Relaxed structures: Pnma IrSi(011) on Fm-3m Cu(100)

2 cells of IrSi(011) on 12 of Cu(100), with [01-1] along [010]; the film is strained by +1.4% and −3.2% in the plane and +1.9% along its normal. The learned potential PET-MAD placed the film on the substrate, for up to three pairs of terminations. DFT then relaxed up to 6 Å on each side of the interface, with the rest of the substrate held and the rest of the film rigid, and the same atoms of each slab alone.

The interface (84 Cu, 32 Ir and 32 Si atoms), relaxed in r2SCAN+rVV10:
148
Lattice="-5.0479 5.0479 0 -7.5718 -7.5718 0 0 0 35.84" pbc="T T F"
Cu -7.572 -5.049 6.66
Cu -10.096 -2.525 6.66
Cu -7.572 -2.525 6.66
Cu -5.048 -2.525 6.66
Cu -10.096 -0.001 6.66
Cu -7.572 -0.001 6.66
Cu -5.048 -0.001 6.66
Cu -2.524 -0.001 6.66
Cu -7.572 2.523 6.66
Cu -5.048 2.523 6.66
Cu -2.524 2.523 6.66
Cu -5.048 5.047 6.66
Cu -6.311 -6.311 8.378
Cu -8.834 -3.787 8.378
Cu -6.311 -3.787 8.378
Cu -3.787 -3.787 8.378
Cu -8.834 -1.263 8.378
Cu -6.31 -1.263 8.378
Cu -3.787 -1.263 8.378
Cu -1.263 -1.263 8.378
Cu -6.31 1.261 8.378
Cu -3.787 1.261 8.378
Cu -1.263 1.261 8.378
Cu -3.787 3.784 8.378
Cu -7.571 -7.571 10.156
Cu -10.095 -5.047 10.156
Cu -7.571 -5.047 10.156
Cu -5.047 -5.047 10.156
Cu -10.095 -2.523 10.156
Cu -7.571 -2.523 10.156
Cu -5.047 -2.523 10.156
Cu -2.523 -2.523 10.156
Cu -7.571 0.001 10.156
Cu -5.047 0.001 10.156
Cu -2.523 0.001 10.156
Cu -5.047 2.525 10.156
Cu -6.31 -6.31 11.91
Cu -8.834 -3.786 11.91
Cu -6.31 -3.786 11.91
Cu -3.786 -3.786 11.91
Cu -8.834 -1.262 11.91
Cu -6.31 -1.262 11.91
Cu -3.786 -1.262 11.91
Cu -1.262 -1.262 11.91
Cu -6.31 1.262 11.91
Cu -3.786 1.262 11.91
Cu -1.262 1.262 11.91
Cu -3.786 3.786 11.91
Cu -7.595 -2.565 13.64
Cu -5.051 -2.527 13.63
Cu -7.569 0.003 13.63
Cu -7.53 2.547 13.639
Cu -7.609 -5.066 13.711
Cu -10.095 -5.037 13.716
Cu -10.133 -2.549 13.71
Cu -10.116 -0.024 13.675
Cu -5.024 0.02 13.676
Cu -2.499 0.037 13.71
Cu -0.01 -0.001 13.717
Cu -5.03 2.562 13.711
Cu -6.338 -1.294 15.344
Cu -8.801 1.29 15.342
Cu -6.323 -3.769 15.408
Cu -8.789 -1.292 15.367
Cu -3.755 -1.308 15.366
Cu -6.328 1.276 15.408
Cu -6.352 -6.333 15.486
Cu -8.885 -3.78 15.542
Cu -1.268 -1.212 15.541
Cu -3.76 1.307 15.486
Cu -8.828 -6.279 15.609
Cu -3.818 3.782 15.61
Cu -5.045 -0.2 16.979
Cu -9.892 0.001 16.983
Cu -7.449 -4.916 17.238
Cu -2.74 -2.529 17.222
Cu -7.571 -2.31 17.221
Cu -5.18 2.402 17.238
Cu -5.187 -2.659 17.303
Cu -10.156 -2.435 17.277
Cu -7.432 0.136 17.306
Cu -2.61 0.058 17.275
Cu -10.081 -5.014 17.589
Cu -0.035 -0.016 17.591
Si -8.781 -3.269 18.947
Si -1.784 -1.32 18.948
Si -5.747 -5.178 18.999
Si -4.926 0.693 18.999
Ir -4.193 -1.509 19.427
Ir -8.592 -0.86 19.425
Ir -7.979 -5.395 19.71
Ir -6.502 -3.016 19.676
Ir -7.086 1.448 19.679
Ir -4.707 2.925 19.712
Ir -10.832 -2.398 19.846
Ir -2.656 0.731 19.844
Si -4.306 -3.741 20.501
Si -6.36 -0.749 20.501
Si -10.059 -4.566 20.66
Si -0.489 -0.042 20.66
Si -9.587 -1.226 21.639
Si -3.826 -0.514 21.639
Si -7.547 -4.224 21.706
Si -5.878 2.494 21.707
Ir -6.856 -6.402 22.445
Ir -3.699 1.802 22.445
Ir -3.071 -2.636 22.454
Ir -7.465 -1.984 22.454
Ir -5.281 -4.177 22.688
Ir -5.925 0.228 22.687
Ir -9.7 -3.524 22.757
Ir -1.528 -0.402 22.759
Si -5.146 -1.896 23.539
Si -8.205 0.093 23.541
Si -8.935 -5.684 23.551
Si -4.417 3.882 23.552
Si -6.43 -5.445 24.611
Si -8.443 -2.409 24.611
Si -2.644 -1.659 24.611
Si -4.657 1.376 24.611
Ir -6.321 -3.162 25.426
Ir -10.726 -2.517 25.43
Ir -2.536 0.624 25.426
Ir -6.94 1.269 25.43
Ir -8.522 -4.742 25.67
Ir -4.736 -0.957 25.67
Ir -9.144 -0.318 25.672
Ir -5.358 3.467 25.672
Si -7.815 -6.887 26.511
Si -4.029 -3.101 26.511
Si -6.999 -1.026 26.51
Si -3.213 2.76 26.51
Si -7.278 -3.601 27.598
Si -10.284 -1.559 27.599
Si -3.492 0.185 27.598
Si -6.498 2.227 27.599
Ir -5.065 -4.328 28.374
Ir -9.559 -3.771 28.371
Ir -1.279 -0.542 28.374
Ir -5.773 0.015 28.371
Ir -7.366 -5.835 28.557
Ir -3.581 -2.049 28.557
Ir -8.05 -1.469 28.559
Ir -4.264 2.317 28.559
Si -11.635 -2.94 29.2
Si -5.895 -2.248 29.2
Si -7.849 0.846 29.2
Si -2.109 1.538 29.2

The strained slab of Pnma IrSi(011) alone (32 Ir and 32 Si atoms), relaxed in r2SCAN+rVV10:
64
Lattice="-5.0479 5.0479 0 -7.5718 -7.5718 0 0 0 24" pbc="T T F"
Si -5.759 -5.063 6.936
Si -8.825 -3.082 6.936
Si -1.973 -1.277 6.936
Si -5.039 0.704 6.936
Ir -8.076 -5.244 7.487
Ir -4.29 -1.458 7.487
Ir -8.644 -0.765 7.487
Ir -4.858 3.021 7.487
Ir -6.567 -2.965 7.705
Ir -10.923 -2.273 7.704
Ir -2.781 0.821 7.704
Ir -7.137 1.513 7.704
Si -10.204 -4.487 8.461
Si -4.354 -3.685 8.46
Si -6.418 -0.7 8.461
Si -0.568 0.101 8.46
Si -7.588 -4.278 9.574
Si -9.61 -1.252 9.574
Si -3.803 -0.492 9.574
Si -5.824 2.534 9.574
Ir -6.833 -6.417 10.419
Ir -3.047 -2.631 10.419
Ir -7.472 -2.007 10.42
Ir -3.686 1.778 10.42
Ir -5.287 -4.18 10.639
Ir -9.708 -3.553 10.64
Ir -1.501 -0.394 10.639
Ir -5.922 0.233 10.64
Si -8.927 -5.683 11.467
Si -5.141 -1.897 11.467
Si -8.206 0.087 11.468
Si -4.42 3.873 11.468
Si -6.424 -5.452 12.541
Si -8.437 -2.417 12.541
Si -2.638 -1.666 12.541
Si -4.651 1.369 12.541
Ir -6.315 -3.169 13.356
Ir -10.72 -2.524 13.36
Ir -2.529 0.617 13.356
Ir -6.934 1.262 13.36
Ir -8.516 -4.749 13.6
Ir -4.73 -0.964 13.6
Ir -9.138 -0.325 13.602
Ir -5.352 3.46 13.602
Si -7.809 -6.894 14.441
Si -4.023 -3.108 14.441
Si -6.993 -1.033 14.44
Si -3.207 2.753 14.44
Si -7.272 -3.608 15.528
Si -10.278 -1.566 15.529
Si -3.486 0.178 15.528
Si -6.492 2.22 15.529
Ir -5.059 -4.335 16.303
Ir -9.553 -3.778 16.301
Ir -1.273 -0.549 16.303
Ir -5.767 0.008 16.301
Ir -7.36 -5.842 16.487
Ir -3.574 -2.056 16.487
Ir -8.044 -1.476 16.489
Ir -4.258 2.31 16.489
Si -11.629 -2.947 17.13
Si -5.889 -2.255 17.13
Si -7.843 0.839 17.13
Si -2.103 1.531 17.13
